Relaxed structures: Ia-3 Mg3P2(110) on I-42d CuInSe2(110)

2 cells of Mg3P2(110) on 4 of CuInSe2(110), with [001] along [001]; the film is strained by −3.0% and −3.3% in the plane and +2.0% along its normal. The learned potential PET-MAD placed the film on the substrate, for up to three pairs of terminations. DFT then relaxed up to 6 Å on each side of the interface, with the rest of the substrate held and the rest of the film rigid, and the same atoms of each slab alone.

The interface (44 Cu, 44 In, 120 Mg, 80 P and 88 Se atoms), relaxed in r2SCAN+rVV10:
376
Lattice="-9.4933 6.689 0 -9.4262 -13.3781 0 0 0 56" pbc="T T F"
Se -16.367 -5.762 6.729
Se -9.264 -5.762 6.729
Se -11.654 0.927 6.729
Se -4.551 0.927 6.729
Se -11.814 -9.3 6.896
Se -14.204 -2.611 6.896
Se -7.101 -2.611 6.896
Se -9.491 4.078 6.896
In -18.438 -6.863 7.6
In -11.335 -6.863 7.6
Cu -16.252 -3.615 7.617
Cu -9.149 -3.615 7.617
In -13.725 -0.174 7.6
In -6.622 -0.174 7.6
Cu -11.539 3.074 7.617
Cu -4.436 3.074 7.617
Cu -15.611 -6.563 8.838
Cu -8.508 -6.563 8.838
Cu -10.898 0.126 8.838
Cu -3.794 0.126 8.838
Se -15.336 -9.035 8.941
Se -8.233 -9.035 8.941
Se -10.623 -2.346 8.941
Se -3.52 -2.346 8.941
In -10.614 -10.113 9.043
In -13.004 -3.424 9.043
In -5.9 -3.424 9.043
In -8.29 3.265 9.043
Se -13.187 -6 9.173
Se -6.084 -6 9.173
Se -8.474 0.689 9.173
Se -1.371 0.689 9.173
Se -16.635 -5.927 10.942
Se -9.532 -5.927 10.942
Se -11.922 0.762 10.942
Se -4.819 0.762 10.942
Cu -11.825 -6.695 11.049
Cu -4.722 -6.695 11.049
Cu -7.112 -0.006 11.049
Cu -0.009 -0.006 11.049
In -14.17 -10.001 11.065
In -7.067 -10.001 11.065
In -9.457 -3.312 11.065
In -2.354 -3.312 11.065
Se -11.728 -9.105 11.199
Se -14.118 -2.416 11.199
Se -7.015 -2.416 11.199
Se -9.405 4.273 11.199
Se -10.542 -12.441 12.99
Se -12.932 -5.752 12.99
Se -5.829 -5.752 12.99
Se -8.219 0.937 12.99
Cu -10.621 -10.033 13.113
In -15.368 -6.689 13.113
In -8.265 -6.689 13.113
Cu -13.011 -3.344 13.113
Cu -5.908 -3.344 13.113
In -10.655 0 13.113
In -3.552 0 13.113
Cu -8.298 3.345 13.113
Se -8.328 -9.298 13.237
Se -10.718 -2.609 13.237
Se -3.614 -2.609 13.237
Se -6.005 4.08 13.237
Se -11.879 -9.298 15.035
Se -14.269 -2.609 15.035
Se -7.166 -2.609 15.035
Se -9.556 4.08 15.035
Cu -7.07 -10.034 15.159
In -11.816 -6.689 15.159
In -4.713 -6.689 15.159
Cu -9.46 -3.344 15.159
Cu -2.357 -3.344 15.159
In -7.103 0 15.159
In 0 0 15.159
Cu -4.747 3.344 15.159
Se -16.483 -5.752 15.282
Se -9.38 -5.752 15.282
Se -11.77 0.937 15.282
Se -4.667 0.937 15.282
Se -15.288 -9.096 17.081
Se -8.185 -9.096 17.081
Se -10.575 -2.407 17.081
Se -3.472 -2.407 17.081
In -10.621 -10.033 17.205
Cu -15.368 -6.689 17.205
Cu -8.265 -6.689 17.205
In -13.011 -3.344 17.205
In -5.908 -3.344 17.205
Cu -10.655 0 17.205
Cu -3.552 0 17.205
In -8.298 3.345 17.205
Se -13.074 -5.954 17.328
Se -5.971 -5.954 17.328
Se -8.361 0.735 17.328
Se -1.258 0.735 17.328
Se -16.626 -5.954 19.127
Se -9.523 -5.954 19.127
Se -11.913 0.735 19.127
Se -4.809 0.735 19.127
In -7.07 -10.034 19.25
Cu -11.816 -6.689 19.25
Cu -4.713 -6.689 19.25
In -9.46 -3.344 19.25
In -2.357 -3.344 19.25
Cu -7.103 0 19.25
Cu 0 0 19.25
In -4.747 3.344 19.25
Se -11.737 -9.096 19.374
Se -14.127 -2.407 19.374
Se -7.024 -2.407 19.374
Se -9.414 4.282 19.374
Se -10.542 -12.441 21.172
Se -12.932 -5.752 21.172
Se -5.829 -5.752 21.172
Se -8.219 0.937 21.172
Cu -10.621 -10.033 21.296
In -15.368 -6.689 21.296
In -8.265 -6.689 21.296
Cu -13.011 -3.344 21.296
Cu -5.908 -3.344 21.296
In -10.655 0 21.296
In -3.552 0 21.296
Cu -8.298 3.345 21.296
Se -8.328 -9.298 21.419
Se -10.718 -2.609 21.419
Se -3.614 -2.609 21.419
Se -6.005 4.08 21.419
Se -11.894 -9.271 23.173
Se -14.261 -2.603 23.209
Se -7.168 -2.599 23.212
Se -9.583 4.089 23.175
Cu -16.541 -3.367 23.314
In -14.196 0.013 23.34
Cu -11.855 3.32 23.327
Cu -4.728 3.313 23.298
In -11.825 -6.658 23.363
Se -9.391 -5.719 23.431
Cu -9.466 -3.313 23.36
In -7.112 0.011 23.36
In -0.017 0.008 23.365
Se -16.495 -5.759 23.469
Se -11.75 0.928 23.473
Se -4.661 0.931 23.477
Se -15.314 -9.063 25.143
In -10.533 -10.046 25.229
Se -8.151 -9.011 25.175
Se -3.478 -2.365 25.203
In -12.917 -3.382 25.292
In -5.872 -3.367 25.341
Se -10.534 -2.372 25.302
In -8.303 3.337 25.303
Cu -15.392 -6.665 25.41
Cu -8.261 -6.6 25.363
Cu -10.594 0.031 25.395
Cu -3.507 0.034 25.393
Se -13.1 -5.957 25.536
Se -5.96 -5.957 25.504
Se -8.305 0.75 25.576
Se -1.224 0.771 25.578
Se -9.628 -5.994 27.219
In -4.834 3.25 27.234
Se -11.815 -9.062 27.344
In -16.549 -3.386 27.268
Se -11.938 0.818 27.293
Se -9.484 4.468 27.343
Se -16.498 -5.944 27.433
In -2.394 -3.248 27.388
Se -4.712 0.656 27.445
In -9.471 -3.452 27.46
Se -7.036 -2.452 27.493
Se -14.073 -2.373 27.465
Cu -11.958 -6.552 27.636
Cu -4.786 -6.586 27.57
Cu -7.111 -0.002 27.627
Cu -9.397 -13.089 27.674
Mg -10.497 0.018 29.24
Mg -10.46 -10.111 29.301
Mg -8.382 -6.704 29.295
P -6.044 -5.883 29.304
Mg -8.355 3.346 29.339
Mg -12.657 -3.469 29.441
Mg -3.129 -0.154 29.398
P -5.923 4.007 29.367
P -8.053 -9.312 29.51
P -8.163 0.819 29.496
P -12.815 -5.869 29.591
P -3.419 -2.613 29.574
P -10.309 -12.578 29.718
Mg -13.184 -8.253 29.707
Mg -3.785 -5.104 29.684
P -10.335 -2.486 29.681
Mg -17.323 -5.215 29.785
Mg -7.846 -1.643 29.872
Mg -5.808 1.545 29.874
Mg -15.26 -1.546 29.979
P -11.55 -9.15 31.44
P -11.584 0.869 31.45
Mg -14.232 -5.239 31.516
Mg -11.449 3.442 31.542
Mg -16.082 -8.557 31.632
Mg -11.428 -6.539 31.565
Mg -6.615 -5.22 31.593
Mg -4.787 -1.881 31.569
P -9.003 -6.15 31.731
P -13.867 -2.726 31.674
P -4.386 0.586 31.67
P -9.035 3.9 31.733
Mg -11.597 -11.598 31.785
Mg -9.409 -3.719 31.784
Mg -9.083 1.327 31.824
Mg -9.453 6.334 31.813
Mg -9.09 -8.691 31.858
Mg -11.67 -1.542 31.853
P -16.504 -6.081 31.976
P -7.06 -2.72 31.973
Mg -12.714 -8.685 33.636
P -12.879 -6.118 33.641
P -3.406 -2.776 33.612
Mg -15.157 -1.736 33.598
Mg -12.762 1.344 33.638
Mg -5.697 1.585 33.58
Mg -8.203 -11.564 33.845
P -10.499 -2.62 33.846
Mg -8.245 -1.525 33.85
P -10.467 -12.628 33.863
P -15.175 -9.297 33.882
P -5.727 -5.933 33.894
Mg -12.769 -3.688 33.9
Mg -3.292 -0.334 33.896
P -8.045 -9.124 34.101
Mg -8.182 -6.546 34.104
P -8.085 0.91 34.104
Mg -8.21 3.479 34.108
Mg -15.247 -6.79 34.156
Mg -5.79 -3.439 34.154
P -13.945 -2.467 35.812
P -4.485 0.877 35.812
Mg -11.542 -11.548 35.921
Mg -11.858 -6.548 35.899
Mg -9.331 -3.663 35.899
Mg -2.399 -3.204 35.899
Mg -11.575 -1.514 35.921
Mg -9.364 6.371 35.899
P -11.905 -9.113 36.035
P -16.586 -5.812 36.033
P -7.126 -2.468 36.033
P -11.938 0.921 36.035
Mg -9.491 -8.643 36.148
Mg -9.524 1.39 36.148
Mg -4.845 -6.668 36.167
Mg -16.211 -3.332 36.169
Mg -6.751 0.013 36.169
Mg -4.879 3.366 36.167
P -9.385 -6.09 36.26
P -9.419 3.943 36.26
Mg -15.221 -6.712 37.92
Mg -5.761 -3.367 37.92
Mg -13.093 -3.437 37.968
P -10.625 -2.71 37.964
Mg -3.633 -0.092 37.968
P -1.165 0.635 37.964
Mg -8.349 -11.782 38.228
P -8.1 -9.292 38.194
Mg -7.853 -6.805 38.158
P -12.848 -5.948 38.191
P -3.388 -2.603 38.191
Mg -8.383 -1.748 38.228
P -8.134 0.741 38.194
Mg -7.886 3.228 38.158
P -15.073 -9.185 38.42
Mg -12.606 -8.46 38.417
P -5.614 -5.84 38.42
Mg -12.64 1.574 38.417
Mg -10.474 -5.182 38.466
Mg -10.508 4.852 38.466
P -16.311 -5.807 40.127
P -6.852 -2.462 40.127
Mg -11.357 -11.923 40.219
Mg -9.488 -8.564 40.216
Mg -16.207 -3.255 40.239
Mg -11.391 -1.889 40.219
Mg -6.747 0.089 40.239
Mg -9.521 1.47 40.216
P -13.794 -2.784 40.348
P -4.334 0.56 40.348
P -9.109 -6.083 40.353
P -9.143 3.95 40.353
Mg -16.363 -8.233 40.49
Mg -13.837 -5.351 40.483
Mg -6.904 -4.889 40.49
Mg -4.377 -2.006 40.483
Mg -14.156 -0.35 40.459
Mg -4.696 2.994 40.459
P -11.752 -9.432 40.574
P -11.786 0.602 40.574
Mg -10.422 -5.093 42.238
Mg -10.455 4.941 42.238
P -8.153 -9.454 42.284
Mg -17.503 -5.335 42.288
Mg -8.043 -1.99 42.288
P -8.187 0.579 42.284
P -10.462 -12.636 42.513
P -15.204 -9.296 42.509
Mg -12.941 -8.221 42.469
Mg -8.01 -7.02 42.548
P -5.745 -5.951 42.509
Mg -3.481 -4.876 42.469
P -10.496 -2.603 42.513
Mg -8.044 3.014 42.548
P -12.798 -5.787 42.736
Mg -12.947 -3.219 42.73
P -3.338 -2.443 42.736
Mg -3.487 0.125 42.73
Mg -10.53 -10.145 42.781
Mg -10.563 -0.111 42.781
P -9.214 -5.801 44.449
P -9.248 4.232 44.449
Mg -7.075 -9.887 44.506
Mg -16.288 -8.188 44.531
Mg -6.828 -4.843 44.531
Mg -14.061 -0.332 44.509
Mg -7.108 0.147 44.506
Mg -4.601 3.013 44.509
P -11.827 -9.159 44.657
P -16.676 -5.762 44.665
Mg -14.261 -5.275 44.745
P -7.216 -2.417 44.665
Mg -4.801 -1.931 44.745
P -11.86 0.874 44.657
Mg -11.491 -6.673 44.799
Mg -9.633 -3.306 44.818
Mg -0.173 0.038 44.818
Mg -11.525 3.361 44.799
P -14.112 -2.745 44.876
P -4.652 0.599 44.876
P -5.842 -6.062 46.55
P -5.876 3.971 46.55
Mg -10.443 -10.005 46.565
Mg -8.308 -6.769 46.581
Mg -10.477 0.029 46.565
Mg -8.342 3.265 46.581
P -8.059 -9.294 46.77
P -12.948 -5.972 46.843
P -3.489 -2.628 46.843
P -8.092 0.739 46.77
Mg -13.06 -8.479 46.88
Mg -12.685 -3.465 46.89
Mg -3.225 -0.121 46.89
Mg -13.094 1.555 46.88
P -10.386 -12.494 47.091
Mg -17.343 -5.132 47.084
P -10.419 -2.46 47.091
Mg -7.884 -1.787 47.084
Mg -15.187 -1.831 47.167
Mg -5.727 1.514 47.167
Mg -11.237 -6.605 48.503
Mg -11.27 3.429 48.503
Mg -16.123 -8.321 48.621
Mg -6.663 -4.976 48.621
Mg -14.504 -5.05 48.738
Mg -5.044 -1.706 48.738
P -11.516 -9.05 48.828
P -11.55 0.984 48.828
Mg -11.964 -11.411 48.908
Mg -9.066 -8.639 48.946
Mg -9.303 -3.735 48.921
Mg -11.997 -1.377 48.908
Mg -9.1 1.395 48.946
Mg -9.337 6.298 48.921
P -8.893 -6.168 49.041
P -8.926 3.866 49.041
P -13.932 -2.734 49.075
P -4.473 0.611 49.075
P -16.602 -6.026 49.317
P -7.143 -2.682 49.317

The strained slab of Ia-3 Mg3P2(110) alone (120 Mg and 80 P atoms), relaxed in r2SCAN+rVV10:
200
Lattice="-9.4933 6.689 0 -9.4262 -13.3781 0 0 0 33.6" pbc="T T F"
P -5.987 -6.017 6.733
P -6.02 4.016 6.733
Mg -10.372 -10.092 6.973
P -8.076 -9.25 7.013
Mg -8.29 -6.744 6.968
P -12.872 -5.953 6.961
P -3.41 -2.608 6.961
Mg -10.406 -0.058 6.973
P -8.11 0.783 7.013
Mg -8.324 3.29 6.968
P -10.209 -12.522 7.225
Mg -13.397 -8.268 7.239
Mg -3.938 -4.923 7.239
Mg -12.332 -3.675 7.212
P -10.243 -2.488 7.225
Mg -2.872 -0.33 7.212
Mg -17.361 -4.979 7.479
Mg -7.901 -1.635 7.479
Mg -15.302 -1.619 7.56
Mg -5.843 1.725 7.56
P -11.634 -9.131 8.9
P -11.668 0.902 8.9
Mg -11.489 -6.549 8.988
Mg -14.203 -5.278 9.001
Mg -4.743 -1.934 9
Mg -11.522 3.484 8.988
Mg -16.094 -8.593 9.057
Mg -6.635 -5.248 9.057
P -13.812 -2.759 9.172
P -4.353 0.586 9.172
Mg -11.562 -11.574 9.338
P -9.076 -6.109 9.271
Mg -9.4 -3.669 9.338
Mg -11.596 -1.54 9.338
P -9.109 3.924 9.271
Mg -9.433 6.365 9.338
Mg -9.098 -8.673 9.353
Mg -9.132 1.361 9.353
P -16.483 -6.087 9.495
P -7.023 -2.742 9.494
Mg -12.733 -8.675 11.15
P -12.858 -6.123 11.145
P -3.398 -2.779 11.144
Mg -15.139 -1.757 11.105
Mg -12.767 1.359 11.15
Mg -5.679 1.587 11.105
P -10.458 -12.624 11.391
Mg -8.189 -11.561 11.365
P -15.185 -9.295 11.377
P -5.726 -5.95 11.378
Mg -12.741 -3.697 11.423
P -10.491 -2.59 11.391
Mg -8.222 -1.527 11.365
Mg -3.281 -0.353 11.422
P -8.045 -9.122 11.602
Mg -8.174 -6.549 11.62
P -8.079 0.911 11.602
Mg -8.208 3.484 11.621
Mg -15.229 -6.789 11.669
Mg -5.769 -3.445 11.669
P -13.941 -2.469 13.319
P -4.481 0.876 13.319
Mg -11.537 -11.549 13.428
Mg -11.854 -6.55 13.406
Mg -9.327 -3.665 13.406
Mg -2.395 -3.205 13.406
Mg -11.571 -1.516 13.428
Mg -9.36 6.369 13.406
P -11.901 -9.114 13.542
P -16.582 -5.814 13.54
P -7.122 -2.47 13.54
P -11.934 0.919 13.542
Mg -9.486 -8.645 13.655
Mg -4.841 -6.669 13.675
Mg -16.207 -3.333 13.677
Mg -6.747 0.011 13.677
Mg -9.52 1.389 13.655
Mg -4.875 3.364 13.675
P -9.381 -6.092 13.767
P -9.415 3.942 13.767
Mg -15.217 -6.714 15.428
Mg -5.757 -3.369 15.428
Mg -13.089 -3.439 15.475
P -10.621 -2.711 15.471
Mg -3.629 -0.094 15.475
P -1.161 0.633 15.471
Mg -8.345 -11.784 15.735
P -8.096 -9.294 15.701
Mg -7.849 -6.807 15.665
P -12.843 -5.95 15.698
P -3.384 -2.605 15.698
Mg -8.379 -1.75 15.735
P -8.13 0.739 15.701
Mg -7.882 3.227 15.665
P -15.069 -9.186 15.927
Mg -12.602 -8.462 15.924
P -5.61 -5.842 15.927
Mg -12.636 1.572 15.924
Mg -10.47 -5.184 15.973
Mg -10.504 4.85 15.973
P -16.307 -5.809 17.634
P -6.847 -2.464 17.634
Mg -11.353 -11.924 17.726
Mg -9.484 -8.566 17.723
Mg -16.203 -3.257 17.747
Mg -11.387 -1.891 17.726
Mg -6.743 0.088 17.747
Mg -9.517 1.468 17.723
P -9.105 -6.085 17.86
P -13.79 -2.786 17.855
P -4.33 0.559 17.855
P -9.139 3.949 17.86
Mg -16.359 -8.235 17.997
Mg -13.833 -5.352 17.991
Mg -6.899 -4.89 17.997
Mg -4.373 -2.008 17.991
Mg -14.151 -0.352 17.966
Mg -4.692 2.992 17.966
P -11.748 -9.433 18.081
P -11.782 0.6 18.081
Mg -10.418 -5.095 19.745
Mg -10.451 4.939 19.745
P -8.149 -9.456 19.791
Mg -17.499 -5.336 19.795
Mg -8.039 -1.992 19.795
P -8.183 0.577 19.791
P -10.458 -12.638 20.02
P -15.2 -9.297 20.016
Mg -12.937 -8.223 19.977
P -5.741 -5.953 20.016
Mg -3.477 -4.878 19.977
P -10.492 -2.604 20.02
Mg -8.006 -7.021 20.056
Mg -8.04 3.012 20.056
P -12.794 -5.789 20.243
Mg -12.943 -3.221 20.237
P -3.334 -2.444 20.243
Mg -3.483 0.124 20.237
Mg -10.526 -10.146 20.288
Mg -10.559 -0.113 20.288
Mg -7.071 -9.888 22.013
Mg -16.284 -8.189 22.038
P -9.21 -5.803 21.956
Mg -6.824 -4.845 22.038
Mg -14.057 -0.334 22.016
Mg -7.104 0.145 22.013
Mg -4.597 3.011 22.016
P -9.243 4.231 21.956
P -11.823 -9.161 22.164
P -16.672 -5.763 22.172
P -7.212 -2.419 22.172
P -11.856 0.872 22.164
Mg -11.487 -6.675 22.306
Mg -14.257 -5.277 22.252
Mg -9.629 -3.308 22.325
Mg -4.797 -1.933 22.252
Mg -0.169 0.037 22.325
Mg -11.521 3.359 22.306
P -14.108 -2.747 22.383
P -4.648 0.597 22.383
Mg -10.439 -10.007 24.072
Mg -8.304 -6.77 24.088
P -5.838 -6.064 24.057
Mg -10.473 0.027 24.072
Mg -8.337 3.263 24.088
P -5.872 3.97 24.057
P -8.055 -9.296 24.277
P -8.088 0.737 24.277
Mg -13.056 -8.481 24.387
P -12.944 -5.974 24.35
Mg -12.681 -3.467 24.397
P -3.485 -2.629 24.35
Mg -3.221 -0.122 24.397
Mg -13.09 1.553 24.387
P -10.381 -12.495 24.598
Mg -17.339 -5.133 24.592
P -10.415 -2.462 24.598
Mg -7.88 -1.789 24.592
Mg -15.183 -1.833 24.675
Mg -5.723 1.512 24.675
Mg -11.232 -6.606 26.01
Mg -11.266 3.427 26.01
Mg -16.119 -8.323 26.128
Mg -6.659 -4.978 26.128
Mg -14.5 -5.052 26.245
Mg -5.04 -1.708 26.245
P -11.512 -9.052 26.335
P -11.546 0.982 26.335
Mg -11.96 -11.413 26.415
Mg -9.299 -3.737 26.429
Mg -11.993 -1.379 26.415
Mg -9.333 6.297 26.429
Mg -9.062 -8.64 26.453
P -8.889 -6.17 26.548
Mg -9.096 1.393 26.453
P -8.922 3.864 26.548
P -13.928 -2.735 26.582
P -4.469 0.609 26.582
P -16.598 -6.028 26.824
P -7.139 -2.684 26.824
